Relaxed point defects in Be2SnSiAs4 (I-4)

Each is one defect in a periodic cell, named by the atoms that it adds and removes. Nearby atoms may have rearranged, and its site needn't be the most stable one. Unless it was free, the lattice is the bulk crystal's, which may come from another functional.

Hf in place of one Sn atom (As24Be12HfSi6Sn5, charge -1, atomic moments summing to 0.5 μB), loosely relaxed in r2SCAN:
48
Lattice="2.737 -8.211 -5.4868 2.737 8.211 -5.4868 8.211 -2.737 5.4868" pbc="T T T"
Be 5.475 -2.756 -8.254
As 6.945 -1.54 -6.964
As 4.005 -3.919 -6.934
As 3.998 1.522 -6.947
Sn 5.474 -5.479 -5.477
Be 8.181 -2.731 -5.485
Hf 5.486 -0.002 -5.501
Sn 10.942 -0.014 -5.475
Be 2.75 2.719 -5.482
Be 8.199 2.691 -5.483
Sn 5.477 5.456 -5.481
As 3.912 -6.971 -4.043
As 7.029 -3.995 -4.014
As 12.493 -4.003 -4.035
As 3.971 -1.484 -4.025
As 9.363 -1.488 -4.043
As 6.99 1.451 -3.998
As 3.92 3.968 -4.03
Si 5.487 -8.232 -2.765
Be 2.735 -5.482 -2.765
Si 10.93 -2.731 -2.754
Be 8.214 -5.487 -2.743
Si 5.469 -2.755 -2.711
Be 2.74 -0.015 -2.743
Be 8.223 -0.018 -2.728
Si 5.481 2.738 -2.717
Si 10.95 2.722 -2.735
Be 8.206 5.457 -2.749
As 9.682 -4.292 -1.451
As 6.738 -6.674 -1.45
As 4.204 -4.331 -1.434
As 1.269 -1.193 -1.449
As 6.752 -1.191 -1.437
As 4.206 1.171 -1.445
As 9.694 1.161 -1.432
As 6.717 4.318 -1.43
Be 10.95 -5.467 -0.015
Sn 8.202 -2.755 0.02
Be 5.483 -0.01 -0.022
Sn 8.206 2.735 -0.018
Be 10.944 5.455 -0.016
As 9.773 -6.726 1.441
As 4.316 -1.265 1.432
As 6.643 -4.252 1.462
As 9.764 -1.263 1.46
As 6.657 1.243 1.451
Si 8.211 -0.002 2.753
As 6.943 -1.568 4.037

Hf in place of one Sn atom (As64Be32HfSi16Sn15), relaxed in r2SCAN:
128
Lattice="10.948 10.948 0 -10.948 10.948 0 0 10.948 10.9736" pbc="T T T"
Be -5.472 5.48 0
Be 0.007 5.476 0.002
Be 5.477 5.48 0.001
Sn -2.736 8.201 0.001
Sn 2.736 8.194 0.012
Be 0.002 10.953 0.004
Sn -8.206 13.674 0
Sn -2.738 13.677 0.009
Sn 2.736 13.679 0.01
Be 0.001 16.438 0.009
Sn 2.739 19.149 0.003
As -1.191 4.214 1.437
As -6.658 9.691 1.439
As -1.193 9.691 1.446
As 4.282 9.69 1.446
As 6.636 12.211 1.449
As -6.665 15.166 1.444
As -1.19 15.167 1.446
As 4.28 15.172 1.448
As -1.197 20.637 1.432
As -4.295 6.732 1.463
As 1.174 6.73 1.47
As -9.764 12.209 1.457
As -4.299 12.207 1.466
As 1.175 12.21 1.467
As -4.298 17.683 1.465
As 1.172 17.694 1.469
Be 0 2.753 2.736
Si 2.729 5.471 2.75
Be -5.474 8.222 2.747
Be -0.002 8.223 2.75
Be 5.468 8.221 2.747
Si -8.207 10.946 2.735
Si -2.744 10.95 2.749
Si 8.191 10.944 2.728
Si 2.73 10.951 2.748
Be -5.475 13.698 2.747
Be 5.473 13.701 2.747
Si -2.743 16.424 2.747
Si 2.727 16.431 2.749
Si 8.208 16.421 2.748
Be -0.005 19.179 2.748
Be -0.001 13.7 2.75
As -1.475 7.022 4.044
As -3.988 9.389 4.036
As 1.485 9.392 4.035
As -6.944 12.494 4.04
As -1.475 12.498 4.044
As 4 12.499 4.042
As -9.467 14.86 4.037
As -3.991 14.867 4.034
As 1.485 14.869 4.036
As 6.964 14.863 4.04
As -6.949 17.967 4.042
As -1.475 17.974 4.041
As 3.993 17.98 4.044
As -3.996 20.338 4.029
As 1.468 20.385 4.045
As -1.484 23.412 4.018
Be -2.734 8.214 5.49
Be 2.741 8.215 5.487
Sn 0 10.939 5.492
Be -8.205 13.68 5.487
Be -2.736 13.692 5.488
Be 2.742 13.693 5.489
Sn -5.469 16.417 5.497
Sn -0.001 16.415 5.492
Sn 5.472 16.414 5.48
Be -2.731 19.179 5.48
Be 2.728 19.165 5.49
Sn -5.474 21.886 5.49
Hf 0 21.927 5.488
Sn 5.475 21.884 5.492
Be -2.723 24.639 5.489
Sn 0.002 27.361 5.491
As -3.93 12.428 6.93
As 1.547 12.43 6.93
As -7.036 14.945 6.944
As 3.92 14.947 6.95
As -9.401 17.903 6.931
As -3.918 17.915 6.925
As 1.552 17.895 6.935
As 7.018 17.897 6.929
As -7.034 20.421 6.949
As -1.502 20.43 6.939
As 3.911 20.416 6.95
As -3.922 23.374 6.928
As -1.561 9.471 6.951
As -1.561 14.947 6.95
As 1.525 23.374 6.958
As -1.556 25.895 6.953
Be -2.739 10.962 8.233
Be 2.737 10.962 8.232
Si -0.006 13.688 8.231
Si 5.471 13.685 8.231
Be -8.21 16.435 8.232
Be -2.737 16.439 8.231
Be 2.74 16.43 8.235
Be 8.21 16.434 8.233
Si -5.474 19.168 8.228
Si -0.001 19.152 8.24
Si 5.468 19.158 8.23
Si 10.942 19.161 8.233
Be -2.735 21.904 8.232
Be 2.739 21.895 8.245
Si 5.464 24.634 8.23
Si -0.002 24.65 8.256
As -1.252 12.13 9.518
As -4.214 15.237 9.525
As 1.265 15.233 9.528
As -6.72 17.607 9.517
As -1.25 17.596 9.527
As 4.222 17.603 9.522
As -9.684 20.707 9.527
As -4.206 20.715 9.525
As 1.264 20.7 9.54
As 6.732 20.708 9.524
As -6.722 23.075 9.518
As -1.256 23.079 9.526
As 4.217 23.078 9.526
As -4.211 26.182 9.529
As 1.264 26.2 9.545
As -1.253 28.55 9.519
Be 0.004 10.954 10.97
Be -5.467 21.899 10.971
Be 5.47 21.896 10.969
Sn 8.207 24.622 10.971
Sn -2.742 30.096 10.97
